Relaxed surfaces of Ba3Pt8Tl (R3m)

Miller indices refer to the conventional cell with roughly a = 5.6 Å, c = 27.2 Å. A slab's termination, or an adsorbate's site, needn't be the most stable one. Unless it was free, the lattice is the bulk crystal's, which may come from another functional.

A (0001) slab (6 Ba, 16 Pt and 2 Tl atoms), relaxed in PBEsol with the first 12 atoms held:
24
Lattice="5.5345 0 0 -2.7672 4.793 0 0 0 33.2428" pbc="T T F"
Ba 2.767 1.598 12.313
Pt 0 1.585 14.013
Pt -1.395 4.001 14.013
Pt 1.395 4.001 14.013
Ba 2.767 1.598 15.741
Pt 0 0 16.313
Ba 0 3.195 16.93
Pt 1.382 0.798 18.603
Pt 4.152 0.798 18.603
Pt 2.767 3.197 18.603
Tl 0 3.195 20.27
Pt 2.767 1.598 20.811
Ba 0 0 7.973
Pt 2.767 0.011 9.594
Pt 1.393 2.391 9.594
Pt 4.142 2.391 9.594
Tl 0 0 11.257
Pt 0 3.195 11.794
Ba 0 0 21.37
Pt 2.767 0.004 23.004
Pt 1.387 2.394 23.004
Pt 4.147 2.394 23.004
Ba 0 0 25.048
Pt 0 3.195 25.134

A (01-15) slab (9 Ba, 24 Pt and 3 Tl atoms), relaxed in PBEsol with the first 14 atoms held:
36
Lattice="5.5345 0 0 2.7672 12.0563 0 0 0 26.3389" pbc="T T F"
Pt 5.534 6.373 11.259
Ba 5.534 11.457 11.49
Pt 4.14 8.579 12.135
Pt 6.929 8.579 12.135
Pt 2.767 2.604 12.189
Ba 2.767 5.714 12.809
Pt 2.767 10.827 13.066
Tl 5.534 3.851 13.294
Pt 5.534 6.978 13.945
Pt 1.382 1.014 13.985
Pt 4.152 1.014 13.985
Ba 5.534 10.23 14.671
Pt 2.767 3.198 14.849
Ba 2.767 8.281 15.08
Ba 5.534 2.572 7.812
Tl 2.767 5.816 8.443
Pt 5.534 5.663 8.675
Pt 4.144 11.818 8.771
Pt 6.924 11.818 8.771
Ba 5.535 8.75 9.047
Pt 2.767 1.952 9.478
Pt 1.39 4.131 10.392
Pt 4.143 4.131 10.392
Pt 2.767 10.163 10.397
Ba 5.534 1.357 11.132
Pt 1.362 5.409 15.735
Pt 4.173 5.409 15.733
Pt 2.767 11.458 15.672
Pt 5.533 7.6 16.637
Ba 5.535 2.519 16.681
Pt 2.768 3.768 17.396
Pt 4.196 9.768 17.46
Pt 6.873 9.767 17.461
Tl 2.767 0.383 18.232
Pt 2.767 11.866 18.241
Ba 2.766 6.884 18.296
